Relaxed structures from a DFT study of these cases:
- tetrakis(dimethylamido)hafnium adsorbed on a full inhibitor layer of trimethylamine (bound by NMe3 → C3H8N* + ½ H2; 3.2 per nm²) on bare Ru(0001)
- the reaction Hf(NMe2)4 → C8H23HfN4* + H* (by C-H scission; Hf(NMe2)4 = tetrakis(dimethylamido)hafnium) at a full inhibitor layer of trimethylamine (bound by NMe3 → C3H8N* + ½ H2; 3.2 per nm²) on bare Ru(0001)
- the reaction [C3H8N]* + Hf(NMe2)4 → NMe2* + [C3H8N]Hf(NMe2)3* (Hf(NMe2)4 = tetrakis(dimethylamido)hafnium) at a full inhibitor layer of trimethylamine (bound by NMe3 → C3H8N* + ½ H2; 3.2 per nm²) on bare Ru(0001)
- tetrakis(dimethylamido)hafnium adsorbed on a full inhibitor layer of trimethylamine (bound by NMe3 → C3H8N* + ½ H2; 3.2 per nm²), less one molecule per cell, on bare Ru(0001)
- the reaction Hf(NMe2)4 → Hf(NMe2)3* + NMe2* (Hf(NMe2)4 = tetrakis(dimethylamido)hafnium) at a full inhibitor layer of trimethylamine (bound by NMe3 → C3H8N* + ½ H2; 3.2 per nm²), less one molecule per cell, on bare Ru(0001)
- the reaction Hf(NMe2)4 → C8H23HfN4* + H* (by C-H scission; Hf(NMe2)4 = tetrakis(dimethylamido)hafnium) at a full inhibitor layer of trimethylamine (bound by NMe3 → C3H8N* + ½ H2; 3.2 per nm²), less one molecule per cell, on bare Ru(0001)
- the reaction [C3H8N]* + Hf(NMe2)4 → NMe2* + [C3H8N]Hf(NMe2)3* (Hf(NMe2)4 = tetrakis(dimethylamido)hafnium) at a full inhibitor layer of trimethylamine (bound by NMe3 → C3H8N* + ½ H2; 3.2 per nm²), less one molecule per cell, on bare Ru(0001)

They can include metastable forms and reference structures, such as a clean host or a free molecule. Learned potentials proposed many of the starting structures, and made any amorphous part.

A slab (C20H56HfN8Ru100), relaxed in r2SCAN+rVV10 with the first 50 atoms held:
185
Lattice="13.485 0 0 -6.7425 11.6784 0 0 0 27.5" pbc="T T F"
Ru 0 1.557 6
Ru 2.697 1.557 6
Ru 5.394 1.557 6
Ru 8.091 1.557 6
Ru 10.788 1.557 6
Ru -1.349 3.893 6
Ru 1.348 3.893 6
Ru 4.045 3.893 6
Ru 6.742 3.893 6
Ru 9.439 3.893 6
Ru -2.697 6.229 6
Ru 0 6.229 6
Ru 2.697 6.229 6
Ru 5.394 6.229 6
Ru 8.091 6.229 6
Ru -4.046 8.564 6
Ru -1.349 8.564 6
Ru 1.348 8.564 6
Ru 4.045 8.564 6
Ru 6.742 8.564 6
Ru -5.394 10.9 6
Ru -2.697 10.9 6
Ru 0 10.9 6
Ru 2.697 10.9 6
Ru 5.394 10.9 6
Ru 1.348 0.779 8.126
Ru 4.045 0.779 8.126
Ru 6.742 0.779 8.126
Ru 9.439 0.779 8.126
Ru 12.136 0.779 8.126
Ru 0 3.114 8.126
Ru 2.697 3.114 8.126
Ru 5.394 3.114 8.126
Ru 8.091 3.114 8.126
Ru 10.788 3.114 8.126
Ru -1.349 5.45 8.126
Ru 1.348 5.45 8.126
Ru 4.045 5.45 8.126
Ru 6.742 5.45 8.126
Ru 9.439 5.45 8.126
Ru -2.697 7.786 8.126
Ru 0 7.786 8.126
Ru 2.697 7.786 8.126
Ru 5.394 7.786 8.126
Ru 8.091 7.786 8.126
Ru -4.046 10.121 8.126
Ru -1.349 10.121 8.126
Ru 1.348 10.121 8.126
Ru 4.045 10.121 8.126
Ru 6.742 10.121 8.126
Ru 0.012 1.555 10.238
Ru 2.694 1.563 10.228
Ru 5.397 1.555 10.237
Ru 8.097 1.566 10.244
Ru 4.046 3.884 10.24
Ru 6.75 3.893 10.225
Ru 9.44 3.895 10.249
Ru -2.703 6.239 10.243
Ru 2.703 6.226 10.246
Ru 8.093 6.222 10.245
Ru -4.04 8.562 10.242
Ru -1.347 8.573 10.227
Ru 4.044 8.553 10.246
Ru -5.397 10.901 10.248
Ru 5.392 10.895 10.246
Ru 10.772 1.555 10.268
Ru -1.355 3.886 10.25
Ru 1.348 3.884 10.251
Ru -0.003 6.239 10.255
Ru 5.385 6.239 10.255
Ru 1.356 8.545 10.26
Ru 6.724 8.562 10.27
Ru -2.695 10.889 10.26
Ru -0.004 10.904 10.273
Ru 2.696 10.907 10.254
Ru 4.03 0.737 12.275
Ru 6.728 0.798 12.321
Ru 12.163 0.815 12.304
Ru 2.68 3.085 12.348
Ru 8.056 3.087 12.34
Ru 10.814 3.125 12.279
Ru -0.016 3.168 12.29
Ru 5.347 3.168 12.307
Ru -1.326 5.424 12.279
Ru 1.29 5.436 12.306
Ru 6.741 5.469 12.272
Ru -0.065 7.763 12.301
Ru 5.389 7.773 12.308
Ru 8.089 7.788 12.302
Ru -1.39 10.131 12.299
Ru 1.34 10.078 12.314
Ru 4.073 10.123 12.264
Ru 6.726 10.109 12.348
Ru -4.007 10.153 12.285
Ru 1.286 0.771 12.352
Ru 9.436 0.774 12.373
Ru 4.065 5.434 12.355
Ru 9.448 5.427 12.352
Ru -2.771 7.796 12.363
Ru 2.661 7.854 12.421
H 2.663 6.262 13.321
C 0.141 0.46 14.139
C -3.91 7.426 14.141
H 1.811 9.96 14.104
H 12.545 0.849 14.184
H 6.874 1.266 14.2
C 7.736 2.028 14.153
C 4.587 3.83 14.181
H 8.478 7.751 14.196
H 4.355 4.934 14.283
C 2.247 8.884 14.263
H -0.159 7.461 14.357
H 4.325 1.246 14.466
H 10.169 2.965 14.476
N 3.322 3.112 14.482
N 9.564 5.99 14.526
N 6.798 10.704 14.513
N 8.941 1.263 14.569
H 3.252 9.121 14.637
H -1.826 5.948 14.655
H -4.601 10.466 14.692
H 7.484 5.871 14.813
H 4.722 10.766 14.751
H -3.472 8.046 14.942
H -0.374 9.181 14.855
H 0.577 1.059 14.958
H 7.416 2.722 14.951
H 5.334 3.681 14.983
H 2.198 4.826 14.967
C 3.622 1.815 15.098
H 2.707 1.242 15.225
C 9.931 2.153 15.177
C 0.091 8.228 15.153
H 1.031 11.318 15.217
C -2.695 5.678 15.266
C -5.511 10.297 15.283
C 5.597 10.411 15.305
H 10.839 1.597 15.41
C 2.434 3.85 15.392
C 8.405 5.653 15.365
N 1.501 8.338 15.357
H 1.501 3.295 15.499
H -2.644 4.618 15.499
H 7.895 9.241 15.538
H 5.506 9.335 15.458
C 8.584 0.263 15.588
H 8.427 4.592 15.607
H 3.974 6.419 15.744
H 5.527 7.225 15.759
H 2.703 11.315 15.83
H 4.109 1.97 16.074
H 9.527 2.597 16.101
H -0.423 7.867 16.057
H -2.669 6.26 16.2
H -5.447 10.888 16.211
H 8.423 6.245 16.293
H 5.645 10.921 16.28
H 2.912 3.979 16.372
C 4.751 6.803 16.42
H 8.249 0.778 16.499
H -0.122 5.676 16.518
H 5.19 5.938 16.945
Hf 2.166 7.772 17.201
H 0.401 4.198 17.318
N 4.193 7.782 17.334
H 0.323 10.373 17.323
C 0.27 5.281 17.459
N 1.521 5.919 17.808
H 6.004 8.783 17.761
H -0.501 5.412 18.236
C 5.156 8.299 18.271
C 0.556 10.228 18.38
N 1.449 9.106 18.551
H 2.383 4.181 18.655
H 0.996 11.162 18.761
C 2.177 5.235 18.902
H 5.58 7.504 18.906
H 4.69 9.042 18.922
H -0.393 10.074 18.917
H 3.137 5.707 19.135
H 1.57 5.236 19.823
C 1.693 8.816 19.95
H 2.342 7.939 20.061
H 0.761 8.605 20.496
H 2.192 9.655 20.458

A slab (C12H32N4Ru100), relaxed in r2SCAN+rVV10 with the first 50 atoms held:
148
Lattice="13.485 0 0 -6.7425 11.6784 0 0 0 25" pbc="T T F"
Ru 0 1.557 6
Ru 2.697 1.557 6
Ru 5.394 1.557 6
Ru 8.091 1.557 6
Ru 10.788 1.557 6
Ru -1.349 3.893 6
Ru 1.348 3.893 6
Ru 4.045 3.893 6
Ru 6.742 3.893 6
Ru 9.439 3.893 6
Ru -2.697 6.229 6
Ru 0 6.229 6
Ru 2.697 6.229 6
Ru 5.394 6.229 6
Ru 8.091 6.229 6
Ru -4.046 8.564 6
Ru -1.349 8.564 6
Ru 1.348 8.564 6
Ru 4.045 8.564 6
Ru 6.742 8.564 6
Ru -5.394 10.9 6
Ru -2.697 10.9 6
Ru 0 10.9 6
Ru 2.697 10.9 6
Ru 5.394 10.9 6
Ru 1.348 0.779 8.126
Ru 4.045 0.779 8.126
Ru 6.742 0.779 8.126
Ru 9.439 0.779 8.126
Ru 12.136 0.779 8.126
Ru 0 3.114 8.126
Ru 2.697 3.114 8.126
Ru 5.394 3.114 8.126
Ru 8.091 3.114 8.126
Ru 10.788 3.114 8.126
Ru -1.349 5.45 8.126
Ru 1.348 5.45 8.126
Ru 4.045 5.45 8.126
Ru 6.742 5.45 8.126
Ru 9.439 5.45 8.126
Ru -2.697 7.786 8.126
Ru 0 7.786 8.126
Ru 2.697 7.786 8.126
Ru 5.394 7.786 8.126
Ru 8.091 7.786 8.126
Ru -4.046 10.121 8.126
Ru -1.349 10.121 8.126
Ru 1.348 10.121 8.126
Ru 4.045 10.121 8.126
Ru 6.742 10.121 8.126
Ru 0.009 1.557 10.242
Ru 2.693 1.562 10.232
Ru 5.391 1.557 10.237
Ru 8.095 1.563 10.243
Ru 1.346 3.885 10.249
Ru 4.043 3.885 10.239
Ru 6.748 3.889 10.237
Ru 9.436 3.889 10.25
Ru -2.697 6.24 10.248
Ru 8.094 6.22 10.248
Ru -4.038 8.564 10.244
Ru -1.342 8.568 10.228
Ru 5.39 10.89 10.243
Ru 10.774 1.556 10.264
Ru -1.354 3.889 10.252
Ru -0.002 6.24 10.257
Ru 2.693 6.233 10.256
Ru 5.391 6.235 10.257
Ru 1.345 8.562 10.26
Ru 4.046 8.563 10.254
Ru 6.728 8.559 10.269
Ru -5.397 10.901 10.251
Ru -2.697 10.892 10.255
Ru -0.006 10.899 10.256
Ru 2.702 10.9 10.256
Ru 4.026 0.742 12.28
Ru 6.719 0.786 12.308
Ru 12.158 0.804 12.305
Ru 2.673 3.101 12.349
Ru 10.814 3.12 12.283
Ru -0.027 3.161 12.291
Ru 5.332 3.174 12.326
Ru -1.317 5.437 12.288
Ru 4.051 5.447 12.326
Ru 9.457 5.419 12.349
Ru 1.312 5.475 12.288
Ru 6.752 5.461 12.276
Ru -0.004 7.79 12.305
Ru 2.687 7.799 12.309
Ru 5.364 7.771 12.305
Ru 8.105 7.783 12.307
Ru -1.364 10.11 12.306
Ru 1.338 10.077 12.291
Ru 4.022 10.089 12.293
Ru 6.738 10.102 12.342
Ru -4.008 10.157 12.288
Ru 1.278 0.77 12.358
Ru 9.431 0.758 12.359
Ru 8.054 3.063 12.363
Ru -2.756 7.796 12.366
C 0.112 0.42 14.139
C 7.718 1.9 14.143
C -3.896 7.399 14.143
H 12.502 0.767 14.19
H 6.833 1.164 14.192
C 4.516 3.968 14.154
H 4.277 5.085 14.244
H 8.489 7.708 14.21
N 8.916 1.096 14.505
N 3.251 3.258 14.486
N 9.605 5.959 14.504
N 6.828 10.657 14.503
H 4.245 1.4 14.577
H -1.778 6 14.633
H 10.131 2.793 14.663
H -4.558 10.537 14.666
H 7.533 5.822 14.836
H 4.749 10.556 14.753
H 1.104 10.978 14.782
H 2.151 5.015 14.855
H -3.449 8.016 14.94
H 0.532 1.029 14.957
H 7.431 2.58 14.964
H 5.263 3.855 14.959
C 3.542 1.995 15.174
C -2.635 5.64 15.215
H 2.623 1.43 15.314
C 9.874 1.91 15.256
C 2.348 4.054 15.336
C -5.453 10.308 15.259
C 5.654 10.284 15.304
C 1.83 11.595 15.32
H -2.545 4.566 15.359
C 8.467 5.58 15.354
H 10.778 1.334 15.45
H 1.402 3.524 15.45
H 8.496 4.507 15.541
H 5.647 9.204 15.458
H 8.015 9.248 15.505
H 2.725 11.001 15.501
H 4.008 2.201 16.15
H 9.431 2.229 16.211
H -2.626 6.148 16.191
H -5.415 10.893 16.191
H 8.138 0.238 16.278
H 2.809 4.222 16.32
H 8.509 6.125 16.308
H 5.67 10.806 16.274

A slab (C12H32N4Ru100), relaxed in r2SCAN+rVV10 with the first 50 atoms held:
148
Lattice="13.485 0 0 -6.7425 11.6784 0 0 0 25" pbc="T T F"
Ru 0 1.557 6
Ru 2.697 1.557 6
Ru 5.394 1.557 6
Ru 8.091 1.557 6
Ru 10.788 1.557 6
Ru -1.349 3.893 6
Ru 1.348 3.893 6
Ru 4.045 3.893 6
Ru 6.742 3.893 6
Ru 9.439 3.893 6
Ru -2.697 6.229 6
Ru 0 6.229 6
Ru 2.697 6.229 6
Ru 5.394 6.229 6
Ru 8.091 6.229 6
Ru -4.046 8.564 6
Ru -1.349 8.564 6
Ru 1.348 8.564 6
Ru 4.045 8.564 6
Ru 6.742 8.564 6
Ru -5.394 10.9 6
Ru -2.697 10.9 6
Ru 0 10.9 6
Ru 2.697 10.9 6
Ru 5.394 10.9 6
Ru 1.348 0.779 8.126
Ru 4.045 0.779 8.126
Ru 6.742 0.779 8.126
Ru 9.439 0.779 8.126
Ru 12.136 0.779 8.126
Ru 0 3.114 8.126
Ru 2.697 3.114 8.126
Ru 5.394 3.114 8.126
Ru 8.091 3.114 8.126
Ru 10.788 3.114 8.126
Ru -1.349 5.45 8.126
Ru 1.348 5.45 8.126
Ru 4.045 5.45 8.126
Ru 6.742 5.45 8.126
Ru 9.439 5.45 8.126
Ru -2.697 7.786 8.126
Ru 0 7.786 8.126
Ru 2.697 7.786 8.126
Ru 5.394 7.786 8.126
Ru 8.091 7.786 8.126
Ru -4.046 10.121 8.126
Ru -1.349 10.121 8.126
Ru 1.348 10.121 8.126
Ru 4.045 10.121 8.126
Ru 6.742 10.121 8.126
Ru 5.382 1.558 10.239
Ru 8.111 1.576 10.24
Ru 10.786 1.563 10.239
Ru 1.354 3.892 10.249
Ru 6.753 3.894 10.242
Ru 9.443 3.901 10.25
Ru -2.705 6.242 10.243
Ru 1.352 8.562 10.249
Ru 4.052 8.551 10.245
Ru -2.709 10.91 10.248
Ru 0.007 10.898 10.246
Ru 5.397 10.907 10.238
Ru -0.008 1.557 10.26
Ru 2.698 1.563 10.253
Ru -1.344 3.89 10.261
Ru 4.038 3.888 10.25
Ru 0.01 6.231 10.255
Ru 2.699 6.225 10.252
Ru 5.392 6.226 10.255
Ru 8.095 6.22 10.253
Ru -4.042 8.58 10.252
Ru -1.346 8.56 10.251
Ru 6.742 8.556 10.253
Ru -5.39 10.891 10.26
Ru 2.704 10.9 10.258
Ru 1.334 0.801 12.305
Ru 6.781 0.815 12.255
Ru 9.449 0.754 12.345
Ru 0.011 3.147 12.302
Ru 2.715 3.118 12.31
Ru 5.354 3.145 12.282
Ru 10.834 3.094 12.287
Ru 1.374 5.437 12.302
Ru 4.051 5.449 12.309
Ru 6.725 5.43 12.294
Ru -1.348 5.458 12.319
Ru -2.661 7.75 12.341
Ru 5.396 7.728 12.289
Ru 0.06 7.797 12.29
Ru 2.695 7.771 12.305
Ru 8.069 7.781 12.285
Ru -4.039 10.107 12.332
Ru -1.361 10.128 12.318
Ru 1.361 10.072 12.281
Ru 4.029 10.088 12.275
Ru 6.71 10.076 12.331
Ru 4.103 0.748 12.362
Ru 12.212 0.796 12.355
Ru 8.1 3.076 12.376
Ru 9.424 5.449 12.369
C -2.345 6.663 14.148
C 13.215 0.288 14.196
H 6.869 1.311 14.181
C 7.813 1.934 14.162
H -1.525 5.859 14.208
H -1.399 10.489 14.162
C -2.067 11.438 14.183
H 0.827 0.518 14.295
H 4.24 10.667 14.304
N 8.91 0.984 14.507
N 9.882 5.962 14.509
H 8.8 7.764 14.454
N 6.342 10.507 14.455
H 10.41 2.417 14.738
H 0.91 10.971 14.652
H 5.331 0.422 14.777
H 4.861 9.092 14.941
C 5.005 10.172 14.938
H 12.77 0.887 15.007
H 2.768 1.322 14.954
H 7.607 2.626 14.996
H -2.005 7.322 14.963
N -3.208 11.049 15.018
H 10.906 4.238 15.083
C 8.914 6.885 15.106
H -5.177 10.132 15.055
H 7.953 6.384 15.228
C 9.939 1.627 15.32
C 1.649 11.505 15.258
C 7.299 9.963 15.422
C 10.124 4.887 15.475
H 7.117 8.892 15.519
H -2.447 9.17 15.515
H 2.458 10.818 15.496
H 10.698 0.898 15.589
H 9.207 4.318 15.619
C 3.033 0.565 15.695
C -2.81 10.064 16.02
H 4.861 10.566 15.957
H 9.282 7.242 16.08
H 7.916 0.168 16.189
H 9.497 2.044 16.237
H 2.163 0.32 16.304
H 3.81 0.991 16.353
H -3.031 5.312 16.433
H 7.157 10.441 16.402
H -3.666 9.798 16.645
H -2.012 10.455 16.674

A slab (C20H56HfN8Ru100), relaxed in r2SCAN+rVV10 with the first 50 atoms held:
185
Lattice="13.485 0 0 -6.7425 11.6784 0 0 0 27.5" pbc="T T F"
Ru 0 1.557 6
Ru 2.697 1.557 6
Ru 5.394 1.557 6
Ru 8.091 1.557 6
Ru 10.788 1.557 6
Ru -1.349 3.893 6
Ru 1.348 3.893 6
Ru 4.045 3.893 6
Ru 6.742 3.893 6
Ru 9.439 3.893 6
Ru -2.697 6.229 6
Ru 0 6.229 6
Ru 2.697 6.229 6
Ru 5.394 6.229 6
Ru 8.091 6.229 6
Ru -4.046 8.564 6
Ru -1.349 8.564 6
Ru 1.348 8.564 6
Ru 4.045 8.564 6
Ru 6.742 8.564 6
Ru -5.394 10.9 6
Ru -2.697 10.9 6
Ru 0 10.9 6
Ru 2.697 10.9 6
Ru 5.394 10.9 6
Ru 1.348 0.779 8.126
Ru 4.045 0.779 8.126
Ru 6.742 0.779 8.126
Ru 9.439 0.779 8.126
Ru 12.136 0.779 8.126
Ru 0 3.114 8.126
Ru 2.697 3.114 8.126
Ru 5.394 3.114 8.126
Ru 8.091 3.114 8.126
Ru 10.788 3.114 8.126
Ru -1.349 5.45 8.126
Ru 1.348 5.45 8.126
Ru 4.045 5.45 8.126
Ru 6.742 5.45 8.126
Ru 9.439 5.45 8.126
Ru -2.697 7.786 8.126
Ru 0 7.786 8.126
Ru 2.697 7.786 8.126
Ru 5.394 7.786 8.126
Ru 8.091 7.786 8.126
Ru -4.046 10.121 8.126
Ru -1.349 10.121 8.126
Ru 1.348 10.121 8.126
Ru 4.045 10.121 8.126
Ru 6.742 10.121 8.126
Ru 2.7 1.558 10.249
Ru 5.392 1.55 10.233
Ru 10.785 1.559 10.237
Ru 1.355 3.897 10.244
Ru 4.041 3.898 10.229
Ru 6.755 3.886 10.229
Ru 2.701 6.232 10.245
Ru 6.739 8.55 10.246
Ru 4.047 8.559 10.249
Ru -2.705 10.91 10.248
Ru 0.014 10.901 10.25
Ru 5.39 10.909 10.236
Ru -0.009 1.547 10.251
Ru 8.105 1.567 10.253
Ru -1.347 3.891 10.254
Ru 9.442 3.904 10.257
Ru -2.697 6.232 10.251
Ru 0.004 6.239 10.254
Ru 5.374 6.231 10.254
Ru 8.11 6.228 10.259
Ru -4.038 8.568 10.252
Ru -1.339 8.565 10.254
Ru 1.349 8.555 10.264
Ru -5.39 10.89 10.253
Ru 2.703 10.902 10.265
Ru 4.09 0.72 12.348
Ru 1.331 0.784 12.301
Ru 6.767 0.795 12.257
Ru 12.216 0.796 12.346
Ru 2.674 3.108 12.283
Ru 8.117 3.074 12.342
Ru 10.834 3.109 12.274
Ru -0.003 3.155 12.297
Ru 5.365 3.16 12.287
Ru -1.295 5.435 12.289
Ru 6.769 5.466 12.262
Ru -2.716 7.759 12.328
Ru 0.035 7.778 12.33
Ru 2.696 7.765 12.327
Ru 5.387 7.756 12.289
Ru 8.062 7.798 12.275
Ru -4.046 10.115 12.312
Ru -1.349 10.138 12.317
Ru 1.362 10.077 12.289
Ru 4.024 10.094 12.284
Ru 6.715 10.073 12.31
Ru 9.434 0.777 12.365
Ru 4.065 5.408 12.402
Ru 1.337 5.459 12.352
Ru 9.47 5.473 12.396
N 4.758 4.187 14.027
C 13.3 0.305 14.158
H 0.92 0.535 14.241
H -1.332 10.578 14.157
C -2.042 11.492 14.202
C 8.072 2.309 14.325
H 2.962 3.043 14.323
H 6.618 5.166 14.315
H 4.327 10.723 14.312
C -3.063 7.365 14.369
N 6.426 10.533 14.42
N 9.055 1.206 14.541
H 7.075 1.915 14.574
H 0.244 3.087 14.625
N 9.801 6.027 14.578
H 10.771 2.411 14.677
H -1.81 5.06 14.705
H 5.359 0.517 14.754
H -3.732 8.122 14.78
H 0.857 11.392 14.756
C 3.814 3.487 14.878
C 5.781 4.739 14.891
H 7.872 6.773 14.946
H -2.102 7.402 14.89
H 4.97 9.142 14.892
C 5.1 10.214 14.924
H 12.883 0.898 14.984
H 2.626 1.175 15.047
H 8.272 3.122 15.036
H 3.339 8.031 14.974
H -5.08 10.128 14.992
Hf 1.282 6.099 15.127
H 1.362 8.986 15.07
N -3.115 11.028 15.094
C 8.453 0.11 15.309
C 10.218 1.687 15.283
C -2.745 5.141 15.269
H 4.323 2.662 15.386
H 10.296 4.156 15.356
C 8.627 6.163 15.448
H 7.216 8.866 15.385
C 7.394 9.943 15.351
H 2.436 10.986 15.44
H 10.884 0.859 15.498
H 6.213 3.958 15.533
H 5.378 5.536 15.522
H 3.375 4.163 15.618
H -2.079 9.298 15.616
C 0.199 3.171 15.718
H 8.212 5.18 15.664
H 4.788 7.39 15.725
C 3.007 0.467 15.779
C 3.717 7.589 15.909
H 0 9.674 15.93
H -0.831 2.939 16.034
N 0.14 7.566 16.027
C 0.753 8.879 15.975
H 4.979 10.573 15.959
H 0.854 2.394 16.143
C -2.609 10.112 16.102
H 9.899 2.148 16.23
N 0.596 4.485 16.155
N 3.001 6.387 16.232
H 8.118 0.47 16.293
H -2.526 5.534 16.27
H 2.189 0.115 16.408
H 3.733 0.982 16.431
H 8.923 6.643 16.392
H 7.254 10.363 16.358
H 3.659 8.353 16.703
H -3.438 9.696 16.684
H -1.921 10.62 16.801
H 1.383 9.073 16.86
C -0.658 7.453 17.228
H -1.114 6.47 17.308
H -1.464 8.195 17.256
H 4.574 5.747 17.482
C 3.477 5.841 17.482
C 0.517 4.531 17.606
H 3.067 4.849 17.668
H -0.516 4.367 17.951
H 0.857 5.486 18.003
H 1.133 3.738 18.056
H -0.05 7.618 18.135
H 3.219 6.483 18.34

A slab (C20H56HfN8Ru100), relaxed in r2SCAN+rVV10 with the first 50 atoms held:
185
Lattice="13.485 0 0 -6.7425 11.6784 0 0 0 27.5" pbc="T T F"
Ru 0 1.557 6
Ru 2.697 1.557 6
Ru 5.394 1.557 6
Ru 8.091 1.557 6
Ru 10.788 1.557 6
Ru -1.349 3.893 6
Ru 1.348 3.893 6
Ru 4.045 3.893 6
Ru 6.742 3.893 6
Ru 9.439 3.893 6
Ru -2.697 6.229 6
Ru 0 6.229 6
Ru 2.697 6.229 6
Ru 5.394 6.229 6
Ru 8.091 6.229 6
Ru -4.046 8.564 6
Ru -1.349 8.564 6
Ru 1.348 8.564 6
Ru 4.045 8.564 6
Ru 6.742 8.564 6
Ru -5.394 10.9 6
Ru -2.697 10.9 6
Ru 0 10.9 6
Ru 2.697 10.9 6
Ru 5.394 10.9 6
Ru 1.348 0.779 8.126
Ru 4.045 0.779 8.126
Ru 6.742 0.779 8.126
Ru 9.439 0.779 8.126
Ru 12.136 0.779 8.126
Ru 0 3.114 8.126
Ru 2.697 3.114 8.126
Ru 5.394 3.114 8.126
Ru 8.091 3.114 8.126
Ru 10.788 3.114 8.126
Ru -1.349 5.45 8.126
Ru 1.348 5.45 8.126
Ru 4.045 5.45 8.126
Ru 6.742 5.45 8.126
Ru 9.439 5.45 8.126
Ru -2.697 7.786 8.126
Ru 0 7.786 8.126
Ru 2.697 7.786 8.126
Ru 5.394 7.786 8.126
Ru 8.091 7.786 8.126
Ru -4.046 10.121 8.126
Ru -1.349 10.121 8.126
Ru 1.348 10.121 8.126
Ru 4.045 10.121 8.126
Ru 6.742 10.121 8.126
Ru 5.395 1.545 10.23
Ru 8.096 1.546 10.232
Ru 10.786 1.564 10.235
Ru 1.355 3.9 10.246
Ru 4.042 3.899 10.233
Ru 6.748 3.886 10.227
Ru -2.703 6.242 10.247
Ru 2.702 6.229 10.249
Ru 4.053 8.557 10.246
Ru 6.742 8.555 10.248
Ru -2.708 10.908 10.25
Ru 0.008 10.9 10.233
Ru 5.394 10.911 10.234
Ru -0.009 1.551 10.257
Ru 2.699 1.56 10.253
Ru -1.348 3.89 10.259
Ru 9.451 3.907 10.26
Ru 0.009 6.231 10.259
Ru 5.374 6.232 10.252
Ru 8.104 6.234 10.252
Ru 1.353 8.55 10.261
Ru -4.041 8.582 10.255
Ru -1.345 8.56 10.259
Ru -5.39 10.892 10.262
Ru 2.702 10.901 10.252
Ru 4.104 0.726 12.337
Ru 1.332 0.795 12.301
Ru 9.456 0.756 12.337
Ru 12.207 0.813 12.346
Ru 6.805 0.853 12.306
Ru 2.67 3.11 12.29
Ru 8.117 3.096 12.295
Ru 10.831 3.098 12.283
Ru 0.006 3.156 12.301
Ru 5.366 3.166 12.29
Ru -1.35 5.459 12.342
Ru 6.763 5.476 12.253
Ru -2.666 7.755 12.343
Ru 0.059 7.792 12.32
Ru 2.701 7.771 12.323
Ru 5.391 7.753 12.285
Ru 8.067 7.795 12.279
Ru -1.342 10.14 12.312
Ru 1.365 10.072 12.279
Ru 4.031 10.093 12.27
Ru 6.705 10.077 12.316
Ru 4.068 5.4 12.421
Ru 1.361 5.457 12.354
Ru 9.43 5.47 12.361
Ru -4.029 10.119 12.351
C 7.629 1.685 14.108
N 4.825 4.187 14.055
C -2.396 6.617 14.125
H -1.352 10.519 14.141
C 13.224 0.292 14.177
H 7.977 2.786 14.168
H -1.596 5.785 14.206
H 4.241 10.835 14.226
C -2.086 11.421 14.156
H 0.83 0.516 14.296
H 6.647 5.27 14.337
H 3.038 3.056 14.38
N 6.312 10.523 14.419
N 8.817 0.88 14.496
N 9.817 5.956 14.507
H 8.808 7.797 14.497
H 0.917 10.814 14.495
H 0.322 2.908 14.648
H 5.247 0.418 14.8
H 4.761 9.194 14.804
H 6.877 1.682 14.919
H 10.181 2.409 14.861
C 3.919 3.448 14.923
C 5.864 4.739 14.91
H -2.014 7.268 14.916
H 3.303 7.923 14.907
C 4.952 10.257 14.857
N -3.244 10.915 14.922
H 12.746 0.879 14.974
H 2.624 1.131 14.984
H 10.794 4.195 15.04
H -5.252 10.006 15.04
Hf 1.283 5.936 15.146
C 8.92 6.919 15.147
C 1.619 11.338 15.155
H 7.948 6.465 15.332
H 1.343 8.77 15.335
H -2.378 9.068 15.327
C 9.732 1.581 15.401
H 4.438 2.585 15.358
C 10.022 4.849 15.444
C 7.212 9.902 15.392
H 2.459 10.689 15.385
H 6.372 3.946 15.481
H 6.959 8.842 15.456
H 9.09 4.296 15.556
H 5.438 5.462 15.613
C 2.927 0.346 15.675
H 10.526 0.905 15.714
C 0.199 3.014 15.734
H 3.534 4.087 15.722
H 4.761 7.377 15.715
C 3.678 7.538 15.868
C -2.832 9.892 15.874
H 4.804 10.611 15.891
H -0.861 2.823 15.973
H -0.147 9.398 16
H -4.132 7.252 16.102
N 0.061 7.301 16.088
C 0.623 8.63 16.144
H 1.088 11.588 16.088
H 0.792 2.222 16.219
N 0.612 4.318 16.175
N 2.999 6.324 16.224
H 2.07 0.016 16.259
H 9.194 1.943 16.29
H 3.676 0.759 16.372
H 10.34 5.229 16.424
H -3.694 9.523 16.434
H 7.081 10.363 16.383
H 3.565 8.33 16.628
H -2.103 10.296 16.596
H -1.336 6.115 17.098
C -0.91 7.115 17.137
H -1.737 7.837 17.064
H 1.124 8.833 17.107
C 3.449 5.855 17.514
C 0.527 4.373 17.624
H 4.548 5.793 17.553
H 3.061 4.861 17.735
H -0.499 4.174 17.969
H 0.826 5.347 18.011
H 1.173 3.611 18.086
H -0.466 7.258 18.138
H 3.143 6.528 18.332
